Relaxed structures: ZnGeO3

The amount of P in ZnGeO3 was varied, by putting it in place of one Zn atom in cells of 40 and 20 atoms. In each cell the atoms and the lattice relaxed.

ZnGeO3 (Pnma), relaxed in HSE12:
{"group": "Pnma", "cell": {"a": 5.058, "b": 7.281, "c": 4.974}, "sites": [["Ge", "4a", 0, 0, 0], ["O", "4c", 0.0562, 0.75, 0.1124], ["O", "8d", 0.1916, 0.5598, 0.6858], ["Zn", "4c", 0.0385, 0.25, 0.4954]]}

P substituting for Zn in ZnGeO3 (Pnma), 12.5% P, relaxed in r2SCAN:
40
Lattice="-5.0706 0 -4.9036 5.3011 0 -5.1358 0 -7.3603 0" pbc="T T T"
O 0.51 -1.84 -9.458
O -0.891 -6.753 -8.185
O -0.891 -4.287 -8.185
Ge 2.742 -7.318 -7.559
P 0.036 -5.52 -7.587
Ge 2.742 -3.722 -7.559
Zn -0.043 -1.84 -7.53
O 2.779 -5.52 -7.005
O -2.886 -5.52 -6.806
O 1.15 -3.216 -6.618
O 1.15 -0.464 -6.618
O 3.742 -3.27 -5.98
O 3.742 -0.41 -5.98
O -0.246 -5.52 -5.905
O -1.491 -3.197 -5.907
O -1.491 -0.483 -5.907
Zn 2.918 -5.52 -5.052
Zn 2.575 -1.84 -5.123
Ge -4.961 -3.654 -4.997
Ge 0.133 -3.616 -5.049
Ge 0.133 -0.064 -5.049
Ge -4.961 -0.027 -4.997
Zn -2.589 -1.84 -4.888
Zn -2.256 -5.52 -4.838
O 0.413 -1.84 -4.461
O 1.726 -6.917 -4.169
O 1.726 -4.123 -4.169
O -3.392 -7.024 -4.071
O -3.392 -4.017 -4.071
O -0.864 -6.875 -3.543
O -0.864 -4.165 -3.543
O 2.986 -1.84 -3.164
O -2.175 -1.84 -2.955
Zn -0.203 -1.84 -2.556
Zn 0.154 -5.52 -2.488
Ge 2.555 -3.68 -2.512
Ge 2.555 0 -2.512
O 0.985 -3.195 -1.668
O 0.985 -0.485 -1.668
O -0.234 -5.52 -0.458

P substituting for Zn in ZnGeO3 (Pnma), 12.5% P, relaxed in PBEsol:
40
Lattice="-5.077 0 -4.9243 5.2818 0 -5.1307 0 -7.3828 0" pbc="T T T"
O 0.509 -1.846 -9.46
O -0.89 -6.778 -8.218
O -0.89 -4.297 -8.218
Ge 2.733 -7.34 -7.569
P 0.051 -5.537 -7.607
Ge 2.733 -3.734 -7.569
Zn -0.062 -1.846 -7.535
O 2.742 -5.537 -6.999
O -2.904 -5.537 -6.823
O 1.123 -3.23 -6.643
O 1.123 -0.461 -6.643
O 3.709 -3.272 -5.966
O 3.709 -0.42 -5.966
O -0.273 -5.537 -5.919
O -1.51 -3.199 -5.914
O -1.51 -0.493 -5.914
Zn 2.901 -5.537 -5.053
Ge 0.12 -3.633 -5.062
Zn 2.547 -1.846 -5.114
Ge 0.12 -0.059 -5.062
Ge -4.984 -3.667 -5
Ge -4.984 -0.024 -5
Zn -2.271 -5.537 -4.861
Zn -2.616 -1.846 -4.899
O 0.431 -1.846 -4.468
O 1.717 -6.928 -4.175
O 1.717 -4.146 -4.175
O -3.399 -7.034 -4.091
O -3.399 -4.04 -4.091
O -0.879 -6.885 -3.541
O -0.879 -4.19 -3.541
O 2.991 -1.846 -3.162
O -2.157 -1.846 -2.972
Zn -0.195 -1.846 -2.563
Zn 0.154 -5.537 -2.486
Ge 2.548 -3.692 -2.511
Ge 2.548 0 -2.511
O 0.966 -3.206 -1.669
O 0.966 -0.486 -1.669
O -0.258 -5.537 -0.463

P substituting for Zn in ZnGeO3 (Pnma), 25% P, spin-polarized, relaxed in r2SCAN (doubtful: the cells may differ in a second way, such as a distortion that only some of them made, so their differences needn't come from the stated change):
20
Lattice="-0.3749 -0.2495 5.1574 5.4992 0.1136 -0.3729 0.126 7.2397 -0.3458" pbc="T T T"
Zn 3.151 5.698 -0.259
Zn 2.829 1.811 -0.149
O 0.235 5.456 0.251
O 1.521 3.174 0.593
O 1.945 0.126 0.876
O 3.954 2.726 1.309
O 3.101 5.246 1.701
Zn 5.213 5.569 1.782
O 4.171 0.277 1.883
P 5.018 1.63 1.886
Ge 2.468 3.512 2.321
Ge 2.457 -0.028 2.65
O 2.229 1.785 3.067
O 0.83 4.073 3.087
O 0.998 6.659 3.168
O 5.067 1.964 3.478
O 3.539 3.937 3.88
O 3.541 6.965 3.875
Ge -0.102 3.546 4.56
Ge -0.086 -0.219 5.121

P substituting for Zn in ZnGeO3 (Pnma), 25% P, spin-polarized, relaxed in PBEsol (doubtful: the cells may differ in a second way, such as a distortion that only some of them made, so their differences needn't come from the stated change):
20
Lattice="-0.3895 -0.2351 5.1616 5.5038 0.1138 -0.3881 0.1285 7.2461 -0.3257" pbc="T T T"
Zn 3.144 5.713 -0.258
Zn 2.845 1.825 -0.148
O 0.247 5.462 0.268
O 1.538 3.17 0.61
O 1.942 0.164 0.842
O 3.971 2.747 1.318
O 3.103 5.282 1.703
Zn 5.208 5.573 1.769
O 4.181 0.285 1.862
P 5.044 1.643 1.893
Ge 2.455 3.519 2.325
Ge 2.456 -0.025 2.632
O 2.21 1.787 3.077
O 0.785 4.059 3.081
O 1 6.65 3.176
O 5.052 1.94 3.522
O 3.506 3.952 3.897
O 3.554 6.997 3.903
Ge -0.124 3.561 4.59
Ge -0.116 -0.19 5.09

P substituting for Zn in ZnGeO3 (Pnma), 25% P, spin-polarized, relaxed in HSE12 (doubtful: the cells may differ in a second way, such as a distortion that only some of them made, so their differences needn't come from the stated change):
20
Lattice="-0.3763 -0.2325 5.1399 5.4674 0.1089 -0.3753 0.121 7.2353 -0.3214" pbc="T T T"
Zn 3.118 5.681 -0.245
Zn 2.795 1.808 -0.129
O 0.234 5.449 0.252
O 1.503 3.187 0.607
O 1.915 0.136 0.879
O 3.918 2.728 1.326
O 3.077 5.242 1.705
Zn 5.18 5.572 1.779
O 4.143 0.296 1.875
P 4.995 1.645 1.893
Ge 2.46 3.519 2.322
Ge 2.442 -0.001 2.638
O 2.222 1.794 3.071
O 0.834 4.081 3.094
O 0.987 6.666 3.178
O 5.038 1.972 3.478
O 3.528 3.942 3.87
O 3.516 6.952 3.87
Ge -0.105 3.552 4.551
Ge 0.023 7.008 4.764
